Relaxed structures from a DFT study of interstitial Ni at the intrinsic stacking fault on (111) in Ge (Fd-3m)

They can include metastable forms, forms that only their symmetry keeps from distorting, and reference structures, such as a clean host or a free molecule. Many lattices were held, and may come from another functional. Learned potentials proposed many of the starting structures, and made any amorphous part.

A periodic cell with the fault and a point defect at one site (192 Ge and 1 Ni atoms), relaxed in r2SCAN:
193
Lattice="12.0491 -6.9566 0 0 13.9131 0 0 0 26.2725" pbc="T T T"
Ge 4.019 -0.049 0.01
Ge 8.045 -0.004 0.009
Ge 1.966 3.505 0.011
Ge 6.064 3.501 0.01
Ge 4.019 6.969 0.009
Ge 12.042 6.952 0.008
Ge 10.04 -3.478 2.439
Ge 12.048 -0.002 2.439
Ge 10.04 3.479 2.439
Ge 8.033 6.955 2.439
Ge 2.008 10.433 2.438
Ge 6.023 10.434 2.439
Ge 0.004 0.002 2.464
Ge 4.016 -0.016 2.462
Ge 8.029 0.002 2.464
Ge 1.995 3.485 2.463
Ge 6.037 3.485 2.463
Ge 4.016 6.952 2.464
Ge 4.016 2.318 3.247
Ge 8.032 -4.638 3.256
Ge 12.042 -4.634 3.277
Ge 6.025 -1.168 3.278
Ge 10.043 -1.161 3.264
Ge 8.04 2.322 3.278
Ge 2.002 5.801 3.278
Ge 6.031 5.802 3.278
Ge 10.04 5.796 3.264
Ge 0 9.275 3.256
Ge 4.016 9.277 3.264
Ge 2.008 12.745 3.277
Ge 12.044 -4.64 5.733
Ge 6.027 -1.163 5.733
Ge 10.042 -1.162 5.725
Ge 4.016 2.318 5.712
Ge 8.036 2.317 5.733
Ge 2.007 5.8 5.733
Ge 6.025 5.8 5.733
Ge 10.039 5.795 5.724
Ge -0.001 9.274 5.719
Ge 4.016 9.277 5.724
Ge 8.032 9.274 5.718
Ge 2.005 12.749 5.733
Ge 4.017 -2.32 6.546
Ge 8.036 -2.322 6.545
Ge 2.01 1.159 6.54
Ge 6.023 1.16 6.541
Ge 10.044 1.157 6.545
Ge 0 4.637 6.546
Ge 4.017 4.636 6.541
Ge 8.033 4.637 6.547
Ge 12.046 4.634 6.544
Ge 2.007 8.12 6.544
Ge 6.025 8.12 6.544
Ge 10.037 8.114 6.544
Ge 8.033 -2.322 9
Ge 12.048 -2.32 9.001
Ge 2.008 1.158 8.997
Ge 6.022 1.159 8.997
Ge 10.042 1.157 9
Ge 4.015 4.636 8.997
Ge 8.032 4.637 9.001
Ge 12.046 4.635 9
Ge 2.006 8.117 9
Ge 6.024 8.117 9
Ge 10.037 8.114 9
Ge 4.015 11.593 9.001
Ge 6.024 -3.478 9.822
Ge 10.041 -3.48 9.822
Ge 4.016 -0.001 9.82
Ge 8.032 -0.001 9.817
Ge 2.008 3.477 9.82
Ge 6.024 3.477 9.82
Ge 10.04 3.476 9.822
Ge 0 6.955 9.822
Ge 4.016 6.956 9.817
Ge 8.031 6.956 9.822
Ge 2.007 10.435 9.822
Ge -0.001 13.912 9.817
Ge 6.024 -3.478 12.296
Ge 10.042 -3.478 12.295
Ge 0.001 0 12.292
Ge 4.017 0 12.295
Ge 8.032 0 12.293
Ge 2.009 3.478 12.295
Ge 6.025 3.478 12.295
Ge 10.041 3.478 12.296
Ge 0 6.956 12.296
Ge 4.017 6.956 12.292
Ge 8.033 6.956 12.296
Ge 2.009 10.435 12.295
Ge 10.041 -5.798 13.118
Ge 4.015 -2.319 13.121
Ge 8.032 -2.319 13.118
Ge 2.008 1.159 13.119
Ge 6.024 1.159 13.119
Ge 10.039 1.159 13.118
Ge 0 4.636 13.121
Ge 4.015 4.637 13.119
Ge 8.032 4.637 13.121
Ge 2.008 8.115 13.118
Ge 6.024 8.115 13.118
Ge 0 11.594 13.118
Ge 10.042 -5.796 15.592
Ge 4.017 -2.319 15.596
Ge 8.032 -2.318 15.592
Ge 2.009 1.16 15.594
Ge 6.024 1.16 15.594
Ge 10.04 1.16 15.592
Ge 0 4.638 15.596
Ge 4.017 4.638 15.594
Ge 8.034 4.638 15.597
Ge 2.008 8.115 15.592
Ge 6.025 8.115 15.592
Ge 0.002 11.594 15.592
Ge 6.026 -3.48 16.413
Ge 10.04 -3.477 16.414
Ge 0.001 0 16.412
Ge 4.017 0.001 16.417
Ge 8.034 0 16.413
Ge 2.01 3.478 16.417
Ge 6.025 3.479 16.417
Ge 10.044 3.48 16.414
Ge -0.001 6.959 16.413
Ge 4.017 6.957 16.413
Ge 8.036 6.959 16.414
Ge 2.009 10.433 16.414
Ge 10.037 -3.476 18.869
Ge -0.001 0 18.867
Ge 4.016 0.002 18.873
Ge 8.032 0 18.867
Ge 12.046 0.003 18.869
Ge 2.01 3.478 18.873
Ge 6.023 3.478 18.873
Ge 10.045 3.48 18.869
Ge 4.016 6.957 18.867
Ge 8.036 6.959 18.869
Ge 2.008 10.431 18.869
Ge 6.025 10.431 18.869
Ge 8.033 -4.637 19.695
Ge 12.045 -4.636 19.68
Ge 6.026 -1.163 19.68
Ge 10.039 -1.158 19.689
Ge 4.017 2.32 19.702
Ge 8.037 2.32 19.681
Ge 2.006 5.801 19.68
Ge 6.028 5.801 19.681
Ge 10.043 5.798 19.689
Ge 0.001 9.276 19.695
Ge 4.017 9.274 19.689
Ge 2.007 12.75 19.68
Ge 12.042 -4.641 22.136
Ge 6.031 -1.163 22.136
Ge 10.039 -1.158 22.149
Ge 8.04 2.316 22.136
Ge 2.007 5.805 22.136
Ge 6.025 5.805 22.136
Ge 10.042 5.798 22.149
Ge 4.016 9.274 22.149
Ge 2.001 12.75 22.136
Ge 8.033 -4.637 22.157
Ge 4.017 2.32 22.167
Ge 0 9.276 22.157
Ge 4.016 -2.314 22.948
Ge 0.004 4.636 22.949
Ge 8.029 4.636 22.949
Ge 10.041 -5.798 22.974
Ge 8.034 -2.317 22.974
Ge 1.996 1.153 22.951
Ge 6.038 1.152 22.951
Ge 10.042 1.159 22.975
Ge 4.016 4.653 22.951
Ge 2.01 8.117 22.974
Ge 6.024 8.117 22.974
Ge -0.001 11.595 22.974
Ge 10.043 -5.798 25.436
Ge 8.03 -2.315 25.436
Ge 12.037 -2.315 25.404
Ge 1.969 1.137 25.403
Ge 6.066 1.133 25.404
Ge 10.041 1.16 25.437
Ge 8.04 4.642 25.405
Ge 4.014 4.686 25.404
Ge 2.01 8.112 25.436
Ge 6.025 8.116 25.437
Ge 0 11.596 25.436
Ge 4.013 11.582 25.404
Ni 4.016 2.319 25.845
Ge 6.022 -3.474 26.249
Ge 10.041 -3.478 26.249
Ge 10.039 3.479 26.249
Ge 0.002 6.953 26.249
Ge 8.033 6.955 26.249
Ge 2.008 10.435 26.249
